Relaxed crystal structures

MgPd5Bi (P4/mmm), relaxed in r2SCAN:
{"group": "P4/mmm", "cell": {"a": 3.981, "c": 7.702}, "sites": [["Mg", "1a", 0, 0, 0], ["Pd", "1c", 0.5, 0.5, 0], ["Pd", "4i", 0, 0.5, 0.2516], ["Bi", "1d", 0.5, 0.5, 0.5]]}

Pd6PbBi (P4/mmm), relaxed in r2SCAN:
{"group": "P4/mmm", "cell": {"a": 4.09, "c": 8.157}, "sites": [["Pb", "1a", 0, 0, 0], ["Pd", "1c", 0.5, 0.5, 0], ["Pd", "4i", 0, 0.5, 0.2483], ["Bi", "1b", 0, 0, 0.5], ["Pd", "1d", 0.5, 0.5, 0.5]]}

Pd6TlBi (P4/mmm), relaxed in r2SCAN:
{"group": "P4/mmm", "cell": {"a": 4.068, "c": 8.142}, "sites": [["Tl", "1a", 0, 0, 0], ["Pd", "1c", 0.5, 0.5, 0], ["Pd", "4i", 0, 0.5, 0.2493], ["Bi", "1b", 0, 0, 0.5], ["Pd", "1d", 0.5, 0.5, 0.5]]}

Lu2Ni4InBi (P4/mmm), relaxed in r2SCAN:
{"group": "P4/mmm", "cell": {"a": 4.528, "c": 6.435}, "sites": [["Bi", "1a", 0, 0, 0], ["Lu", "1c", 0.5, 0.5, 0], ["Lu", "1b", 0, 0, 0.5], ["In", "1d", 0.5, 0.5, 0.5], ["Ni", "4i", 0, 0.5, 0.2615]]}

LuNi2Bi (Fm-3m), relaxed in r2SCAN:
{"group": "Fm-3m", "cell": {"a": 6.476}, "sites": [["Lu", "4a", 0, 0, 0], ["Ni", "8c", 0.25, 0.25, 0.25], ["Bi", "4b", 0.5, 0.5, 0.5]]}

Lu2Pd4TlBi (P4/mmm), relaxed in r2SCAN:
{"group": "P4/mmm", "cell": {"a": 4.719, "c": 6.956}, "sites": [["Bi", "1a", 0, 0, 0], ["Lu", "1c", 0.5, 0.5, 0], ["Lu", "1b", 0, 0, 0.5], ["Tl", "1d", 0.5, 0.5, 0.5], ["Pd", "4i", 0, 0.5, 0.2597]]}

Pd5Tl2Bi (P4/mmm), relaxed in r2SCAN:
{"group": "P4/mmm", "cell": {"a": 4.613, "c": 6.856}, "sites": [["Bi", "1a", 0, 0, 0], ["Pd", "1c", 0.5, 0.5, 0], ["Tl", "1b", 0, 0, 0.5], ["Tl", "1d", 0.5, 0.5, 0.5], ["Pd", "4i", 0, 0.5, 0.2445]]}

Pd15Tl3Bi2 (P4/mmm), relaxed in r2SCAN:
{"group": "P4/mmm", "cell": {"a": 4.055, "c": 20.426}, "sites": [["Tl", "1a", 0, 0, 0], ["Bi", "2g", 0, 0, 0.2008], ["Tl", "2g", 0, 0, 0.4023], ["Pd", "1c", 0.5, 0.5, 0], ["Pd", "2h", 0.5, 0.5, 0.1997], ["Pd", "2h", 0.5, 0.5, 0.3991], ["Pd", "4i", 0, 0.5, 0.0998], ["Pd", "4i", 0, 0.5, 0.3006], ["Pd", "2e", 0, 0.5, 0.5]]}

Pd15Tl3Bi2 (P4/mmm), relaxed in r2SCAN:
{"group": "P4/mmm", "cell": {"a": 4.106, "c": 19.936}, "sites": [["Tl", "1a", 0, 0, 0], ["Bi", "2g", 0, 0, 0.2012], ["Tl", "2h", 0.5, 0.5, 0.4014], ["Pd", "1c", 0.5, 0.5, 0], ["Pd", "2h", 0.5, 0.5, 0.2017], ["Pd", "2g", 0, 0, 0.4013], ["Pd", "4i", 0, 0.5, 0.1004], ["Pd", "4i", 0, 0.5, 0.3023], ["Pd", "2e", 0, 0.5, 0.5]]}
